Relaxed point defects in Zn3BeSe4 (P-43m)

Each is one defect in a periodic cell, named by the atoms that it adds and removes. Nearby atoms may have rearranged, and its site needn't be the most stable one. Unless it was free, the lattice is the bulk crystal's, which may come from another functional.

Si in place of one Se atom (Be6Se23SiZn18, charge +1, atomic moments summing to 1.5 μB), loosely relaxed in r2SCAN:
48
Lattice="-5.5405 -5.5405 5.5405 -5.5405 5.5405 5.5405 -5.5405 0 -11.0809" pbc="T T T"
Se -6.848 1.307 -6.861
Zn -8.258 -2.716 -5.562
Be -11.073 0.009 -5.534
Be -5.53 0.014 -5.541
Zn -8.318 2.765 -5.535
Si -9.786 -4.255 -4.255
Se -6.839 -1.299 -4.213
Se -9.76 1.31 -4.223
Se -4.236 1.332 -4.236
Zn -13.844 0.001 -2.775
Zn -8.297 0.017 -2.76
Zn -2.801 -0.01 -2.792
Zn -11.067 2.766 -2.781
Zn -11.099 -2.721 -2.723
Se -9.747 -1.303 -1.301
Se -4.224 -1.308 -1.306
Se -12.396 1.312 -1.307
Se -6.846 1.325 -1.313
Se -9.777 4.237 -1.322
Zn -8.294 -2.763 0.014
Be -11.074 0.013 0.007
Be -5.544 0.002 0
Zn -8.294 2.777 -0.001
Se -12.394 -1.31 1.298
Se -6.845 -1.308 1.32
Se -1.327 -1.324 1.319
Se -9.76 1.324 1.305
Se -4.227 1.306 1.317
Se -6.851 4.239 1.317
Zn -11.071 -2.758 2.785
Zn -5.535 -2.779 2.751
Zn -13.795 -0.03 2.815
Zn -8.306 0.007 2.764
Zn -2.779 0.001 2.772
Zn -5.562 2.75 2.751
Zn -11.057 2.776 2.772
Se -6.864 -4.222 4.216
Se -9.757 -1.303 4.227
Se -4.241 -1.327 4.235
Se -12.38 1.33 4.234
Se -6.847 1.309 4.235
Se -4.226 4.221 4.217
Be -5.671 5.419 5.416
Zn -8.329 -2.776 5.541
Be -11.072 -0.008 5.541
Zn -8.33 2.745 5.519
Se -6.844 -1.324 6.84
Se -9.763 1.299 6.855

Si in place of one Se atom (Be6Se23SiZn18, charge +3, atomic moments summing to 0.5 μB), loosely relaxed in r2SCAN:
48
Lattice="-5.5405 -5.5405 5.5405 -5.5405 5.5405 5.5405 -5.5405 0 -11.0809" pbc="T T T"
Se -6.863 1.298 -6.882
Se -9.758 -1.374 -6.807
Zn -8.222 -2.842 -5.634
Be -11.042 -0.012 -5.55
Zn -8.345 2.676 -5.563
Be -5.605 0.01 -5.49
Se -6.906 -1.35 -4.236
Se -9.76 1.305 -4.246
Se -4.297 1.354 -4.24
Zn -11.002 2.865 -2.905
Zn -5.539 -2.728 -2.778
Zn -8.307 0.003 -2.799
Zn -2.852 0.019 -2.77
Zn -11.343 -2.458 -2.469
Zn -5.381 2.584 -2.514
Se -12.254 1.376 -1.468
Se -9.727 -1.259 -1.255
Se -4.267 -1.286 -1.31
Se -6.928 1.302 -1.267
Se -9.845 4.229 -1.264
Se -15.248 -1.106 -1.235
Be -10.994 0.163 -0.069
Be -5.578 -0.014 0.018
Zn -8.315 -2.737 0.079
Zn -8.34 2.789 0.05
Si -14.542 0.376 0.595
Se -12.608 -1.034 1.165
Se -1.404 -1.319 1.315
Se -4.244 1.301 1.32
Se -6.888 4.287 1.331
Se -6.861 -1.295 1.358
Se -9.769 1.347 1.358
Zn -5.781 2.598 2.588
Zn -5.537 -2.749 2.769
Zn -8.303 0.021 2.782
Zn -2.845 -0.02 2.796
Zn -13.654 -0.179 3.209
Se -6.91 -4.181 4.205
Se -9.785 -1.264 4.243
Se -6.852 1.32 4.278
Se -12.352 1.404 4.313
Be -5.94 5.331 5.327
Zn -8.389 2.761 5.504
Zn -8.372 -2.775 5.55
Be -11.074 0.025 5.585
Se -6.837 -1.347 6.805
Se -9.786 1.335 6.864
Zn -8.209 0.112 8.173

Si in place of one Se atom (Be12Se47SiZn36, charge -2), relaxed in r2SCAN:
96
Lattice="5.5405 11.0809 5.5405 5.5405 5.5405 -11.0809 -5.5405 11.0809 -5.5405" pbc="T T T"
Be 0.015 16.615 -16.604
Zn 2.653 16.772 -13.959
Zn 0.014 13.894 -13.832
Se 1.323 15.313 -12.363
Zn 2.821 8.329 -11.066
Zn 2.749 13.847 -11.088
Be -0.017 16.6 -11.084
Zn 2.77 19.396 -11.124
Se 4.232 9.808 -9.759
Se 1.305 12.389 -9.779
Se -1.325 15.301 -9.752
Se 4.225 15.307 -9.771
Se 1.318 17.937 -9.781
Se 4.23 20.853 -9.774
Zn 5.679 8.208 -8.418
Zn 2.82 5.558 -8.293
Zn 0.014 8.303 -8.318
Zn -2.752 11.097 -8.261
Zn 2.771 11.08 -8.335
Zn -0.004 13.835 -8.315
Zn 5.537 13.848 -8.315
Zn 2.771 16.624 -8.324
Zn 0.006 19.383 -8.321
Zn 5.547 19.396 -8.32
Zn 2.78 22.164 -8.314
Se 1.328 9.761 -6.866
Se 4.226 12.396 -6.851
Se 1.324 15.307 -6.86
Se 6.853 15.305 -6.859
Se 4.241 17.931 -6.858
Se 6.857 20.845 -6.856
Se 1.316 20.852 -6.854
Se 4.228 23.475 -6.851
Se 4.235 6.864 -6.817
Se 6.826 9.786 -6.838
Se -1.273 12.405 -6.849
Be -0.004 11.059 -5.555
Zn 2.764 2.763 -5.527
Zn 2.77 8.295 -5.549
Zn -2.749 8.354 -5.527
Be 5.541 11.075 -5.534
Zn 2.76 13.843 -5.534
Zn 8.297 13.833 -5.528
Be 0.005 16.613 -5.539
Be 5.558 16.62 -5.535
Zn 2.787 19.396 -5.541
Be 5.542 22.156 -5.544
Zn -2.879 13.743 -5.41
Si -4.29 12.346 -4.29
Se -1.299 15.322 -4.258
Se 1.304 6.851 -4.239
Se -1.285 9.775 -4.215
Se 4.222 9.767 -4.218
Se 1.301 12.396 -4.223
Se 6.833 12.387 -4.211
Se 4.228 15.311 -4.225
Se 9.736 15.275 -4.229
Se 1.33 17.927 -4.25
Se 6.874 17.932 -4.231
Se 4.23 20.851 -4.226
Zn 2.745 5.541 -2.77
Zn -2.775 5.552 -2.775
Zn -0.006 8.308 -2.793
Zn 2.757 11.083 -2.77
Zn -0.043 13.854 -2.772
Zn 5.541 13.856 -2.754
Zn -2.771 16.582 -2.775
Zn 2.767 16.623 -2.761
Zn 0.014 19.373 -2.785
Zn 0.014 2.788 -2.72
Se 1.322 4.268 -1.31
Se -1.321 6.865 -1.323
Se 4.231 6.855 -1.315
Se 1.309 9.768 -1.317
Se -1.302 12.376 -1.302
Se 4.224 12.391 -1.301
Se 1.306 15.313 -1.312
Se 6.855 15.311 -1.311
Se -1.318 17.927 -1.32
Se 4.232 17.934 -1.313
Se 1.312 20.816 -1.345
Be -0.015 5.541 -0.015
Zn 2.766 8.307 -0.005
Be -0.008 11.089 -0.007
Be 5.546 11.08 0.018
Zn 2.762 13.856 0.005
Be 0.004 16.637 0.004
Be 5.537 16.615 0.002
Se 1.314 6.851 1.314
Se 4.222 9.763 1.311
Se 1.304 12.392 1.302
Se 6.851 12.392 1.332
Se 4.225 15.305 1.317
Se 1.314 17.955 1.313
Zn 2.769 11.11 2.768
Se 4.21 12.387 4.209

Si in place of one Se atom (Be12Se47SiZn36, atomic moments summing to 1.1 μB), relaxed in r2SCAN:
96
Lattice="5.5405 11.0809 5.5405 5.5405 5.5405 -11.0809 -5.5405 11.0809 -5.5405" pbc="T T T"
Si 1.209 17.848 -15.4
Se 4.229 12.386 -12.388
Se 1.319 15.356 -12.434
Se 4.231 23.481 -12.382
Be -0.004 11.089 -11.076
Zn 2.765 13.878 -11.115
Be 0.005 16.62 -11.085
Be 5.546 16.62 -11.072
Zn 2.782 19.403 -11.056
Be 5.546 22.172 -11.069
Se 4.251 9.738 -9.768
Se 1.311 12.409 -9.775
Se 6.845 12.39 -9.77
Se -1.319 15.313 -9.768
Se 4.222 15.312 -9.774
Se 1.307 17.938 -9.767
Se 6.836 17.942 -9.775
Se 4.229 20.871 -9.751
Se 6.847 23.488 -9.756
Zn 5.618 8.316 -8.289
Zn 2.776 11.078 -8.325
Zn 8.315 11.098 -8.299
Zn 5.523 13.845 -8.313
Zn -0.021 13.85 -8.301
Zn 2.765 16.622 -8.313
Zn 8.274 16.621 -8.331
Zn 5.532 19.391 -8.303
Zn 2.76 22.174 -8.296
Zn 8.299 22.163 -8.304
Zn 5.521 24.951 -8.315
Se 4.246 6.846 -6.874
Se 1.312 9.771 -6.86
Se 1.308 15.309 -6.859
Se 6.833 15.303 -6.86
Se 9.713 17.924 -6.892
Se 6.869 9.793 -6.825
Se -1.336 12.39 -6.827
Se 4.223 12.384 -6.849
Se 4.227 17.93 -6.85
Se 1.308 20.849 -6.848
Se 6.844 20.853 -6.844
Se 4.225 23.487 -6.843
Zn 2.775 8.309 -5.556
Be 10.996 16.594 -5.589
Be -0.002 5.54 -5.529
Be -0.004 11.077 -5.536
Be 5.529 11.08 -5.524
Zn 2.766 13.85 -5.545
Zn 8.279 13.836 -5.539
Be 0.014 16.627 -5.542
Be 5.536 16.616 -5.539
Zn 2.777 19.396 -5.541
Zn 8.304 19.382 -5.55
Zn -2.752 13.834 -5.415
Se 1.31 6.858 -4.224
Se -1.345 9.805 -4.219
Se 4.214 9.768 -4.225
Se 1.309 12.398 -4.228
Se 6.829 12.391 -4.217
Se -1.284 15.341 -4.205
Se 4.22 15.311 -4.226
Se 9.719 15.286 -4.24
Se 1.323 17.934 -4.237
Se 6.84 17.938 -4.229
Se 4.222 20.863 -4.223
Zn 2.76 5.531 -2.753
Zn -0.026 8.323 -2.769
Zn 5.529 8.31 -2.767
Zn 2.758 11.082 -2.763
Zn -2.763 11.253 -2.782
Zn 0.027 13.874 -2.753
Zn 5.523 13.852 -2.76
Zn 2.782 16.639 -2.763
Zn 8.299 16.615 -2.781
Zn -0.005 19.38 -2.789
Zn 5.527 19.391 -2.77
Zn 2.746 22.158 -2.76
Se 1.324 4.189 -1.278
Se 4.229 6.845 -1.309
Se 1.304 9.765 -1.308
Se -1.275 12.424 -1.276
Se 4.22 12.39 -1.301
Se 1.332 15.331 -1.297
Se 6.844 15.315 -1.309
Se 4.23 17.947 -1.291
Se 1.287 20.831 -1.338
Be 0.006 5.526 0.001
Zn 2.766 8.303 -0.002
Be 5.534 11.075 0.006
Zn 2.775 13.854 0.016
Zn 8.295 13.85 0.008
Zn 2.747 19.408 0.002
Se 4.214 9.767 1.309
Se 6.839 12.394 1.316
Se 4.23 15.315 1.329
Zn 5.527 13.839 2.789

Si in place of one Se atom (Be12Se47SiZn36, charge +2, atomic moments summing to 1 μB), relaxed in r2SCAN:
96
Lattice="5.5405 11.0809 5.5405 5.5405 5.5405 -11.0809 -5.5405 11.0809 -5.5405" pbc="T T T"
Zn 2.769 11.091 -13.823
Se 1.309 15.315 -12.419
Se 4.22 23.488 -12.348
Be -0.017 11.096 -11.068
Zn 2.792 13.855 -11.096
Be 0.038 16.627 -11.065
Be 5.53 16.612 -11.085
Zn 2.801 19.376 -11.043
Se 4.234 9.762 -9.797
Se 1.327 12.402 -9.785
Se -1.295 15.322 -9.78
Se 4.222 15.313 -9.776
Se 1.319 17.941 -9.76
Se 6.807 17.95 -9.787
Se 4.227 20.869 -9.756
Se 6.841 23.484 -9.75
Zn 0.077 13.916 -8.352
Zn -0.02 8.335 -8.278
Zn 2.781 11.121 -8.313
Zn -2.694 11.204 -8.341
Zn 5.519 13.85 -8.316
Zn 2.793 16.639 -8.31
Zn 8.205 16.627 -8.33
Zn 0.002 19.388 -8.301
Zn 5.525 19.4 -8.298
Zn 2.762 22.166 -8.293
Zn 5.52 24.918 -8.294
Zn 5.284 8.602 -8.023
Se 4.24 6.823 -6.865
Se 1.355 9.762 -6.862
Se -1.186 12.416 -6.871
Se 9.646 17.982 -6.879
Se 6.912 9.81 -6.805
Se 4.241 12.394 -6.843
Se 1.348 15.327 -6.849
Se 6.809 15.313 -6.848
Se 4.226 17.948 -6.838
Se 1.305 20.854 -6.844
Se 6.823 20.879 -6.845
Se 4.208 23.483 -6.832
Zn -2.692 13.854 -5.608
Be 10.629 16.519 -5.628
Be 0.01 16.6 -5.557
Zn 2.776 19.418 -5.553
Zn 2.759 2.784 -5.524
Be -0.02 5.539 -5.508
Zn 2.778 8.303 -5.512
Be 0.094 11.078 -5.535
Be 5.535 11.095 -5.504
Zn 8.207 13.827 -5.541
Zn 2.788 13.854 -5.536
Be 5.509 16.627 -5.521
Zn 8.22 19.415 -5.511
Zn -2.701 8.272 -5.421
Si -3.931 11.826 -4.789
Se 1.334 6.832 -4.219
Se -1.199 9.748 -4.206
Se 4.236 9.76 -4.218
Se 1.348 12.4 -4.213
Se 6.82 12.386 -4.191
Se -1.312 15.293 -4.226
Se 4.215 15.319 -4.207
Se 9.641 15.267 -4.172
Se 1.345 17.915 -4.239
Se 6.803 17.95 -4.205
Se 4.209 20.861 -4.203
Zn -0.236 19.168 -2.986
Zn 2.802 5.536 -2.761
Zn -2.7 11.01 -2.752
Zn 2.8 11.087 -2.756
Zn 0.016 13.843 -2.775
Zn 0.081 8.276 -2.717
Zn 5.518 13.865 -2.747
Zn 2.771 16.61 -2.733
Zn 8.221 16.645 -2.74
Se 1.323 4.199 -1.303
Se -1.285 6.843 -1.298
Se 4.241 6.848 -1.297
Se 1.339 9.784 -1.294
Se -1.32 12.395 -1.33
Se 4.234 12.398 -1.282
Se 1.303 15.306 -1.303
Se 6.822 15.315 -1.275
Se 4.214 17.949 -1.29
Se 1.447 21.2 -0.961
Be 0.042 5.549 0.007
Zn 2.78 8.312 -0.007
Be 5.558 11.088 0.001
Zn 2.759 13.848 0.012
Be 0.02 16.605 0.018
Se 1.323 6.866 1.319
Se 4.216 9.81 1.341
Se 6.84 12.407 1.333
Se 4.202 15.315 1.333
Zn 2.784 5.556 2.747
Zn 5.519 13.859 2.773

Si in place of one Se atom (Be12Se47SiZn36, charge -1, atomic moments summing to 0.5 μB), relaxed in r2SCAN:
96
Lattice="5.5405 11.0809 5.5405 5.5405 5.5405 -11.0809 -5.5405 11.0809 -5.5405" pbc="T T T"
Si 1.167 17.907 -15.366
Zn 0.014 13.895 -13.852
Zn 2.756 22.13 -13.83
Se 1.339 15.394 -12.454
Se 4.225 12.38 -12.385
Se 4.223 23.468 -12.393
Zn 2.798 8.321 -11.065
Be 5.537 11.042 -11.066
Zn 2.754 13.891 -11.134
Be -0.013 16.613 -11.086
Be 5.539 16.625 -11.078
Zn 2.756 19.411 -11.082
Be 5.542 22.176 -11.07
Se 1.316 12.412 -9.801
Se 6.848 12.376 -9.758
Se -1.323 15.3 -9.76
Se 4.223 15.309 -9.777
Se 1.305 17.936 -9.768
Se 6.838 17.934 -9.774
Se 4.226 20.862 -9.76
Se 4.234 9.766 -9.736
Zn 2.786 5.537 -8.302
Zn 5.615 8.179 -8.311
Zn 2.772 11.089 -8.336
Zn 0.006 13.843 -8.325
Zn 5.529 13.842 -8.317
Zn 2.768 16.621 -8.322
Zn 8.283 16.611 -8.327
Zn 5.533 19.393 -8.31
Zn 2.771 22.176 -8.302
Zn 8.299 22.165 -8.307
Se 1.331 9.754 -6.865
Se -1.264 12.352 -6.881
Se 1.316 15.306 -6.859
Se 6.839 15.294 -6.856
Se 4.233 17.924 -6.857
Se 9.718 17.928 -6.898
Se 6.849 20.845 -6.852
Se 1.311 20.852 -6.853
Se 4.234 23.491 -6.857
Se 4.189 6.844 -6.797
Se 6.819 9.774 -6.828
Se 4.222 12.393 -6.848
Be 0.023 11.054 -5.554
Zn 2.776 19.389 -5.551
Be -0.007 5.537 -5.525
Zn -2.77 8.349 -5.529
Zn 2.747 8.29 -5.513
Be 5.531 11.072 -5.527
Zn 2.767 13.847 -5.54
Zn 8.291 13.831 -5.531
Be 0 16.605 -5.536
Be 5.545 16.613 -5.538
Be 5.542 22.167 -5.549
Zn -2.714 13.643 -5.389
Se 1.295 6.832 -4.195
Se -1.304 9.793 -4.225
Se 4.213 9.764 -4.21
Se 1.31 12.398 -4.221
Se 6.829 12.389 -4.212
Se -1.3 15.311 -4.221
Se 4.223 15.312 -4.222
Se 9.738 15.289 -4.242
Se 1.324 17.922 -4.247
Se 6.859 17.926 -4.233
Se 4.232 20.846 -4.241
Zn -2.742 11.332 -2.878
Zn -0.028 8.313 -2.767
Zn 5.528 8.303 -2.763
Zn 2.756 11.082 -2.761
Zn 0.019 13.887 -2.756
Zn 5.524 13.85 -2.757
Zn 2.783 16.641 -2.761
Zn 0.005 19.367 -2.79
Zn 5.547 19.384 -2.782
Zn 2.764 22.145 -2.761
Zn 0.015 2.778 -2.727
Zn 2.748 5.504 -2.731
Se 4.223 6.843 -1.303
Se 1.303 9.767 -1.308
Se -1.273 12.436 -1.278
Se 4.219 12.389 -1.297
Se 1.334 15.332 -1.294
Se 6.838 15.308 -1.307
Se 4.234 17.947 -1.3
Se 1.295 20.819 -1.346
Se 1.353 4.161 -1.232
Zn 2.754 8.297 0.005
Be 5.536 11.073 0.012
Zn 8.296 13.844 0.005
Zn 2.772 13.854 0.02
Se 4.218 9.753 1.306
Se 6.845 12.389 1.322
Se 4.23 15.305 1.331
Se 1.315 17.952 1.316
Be 5.501 11.086 5.488
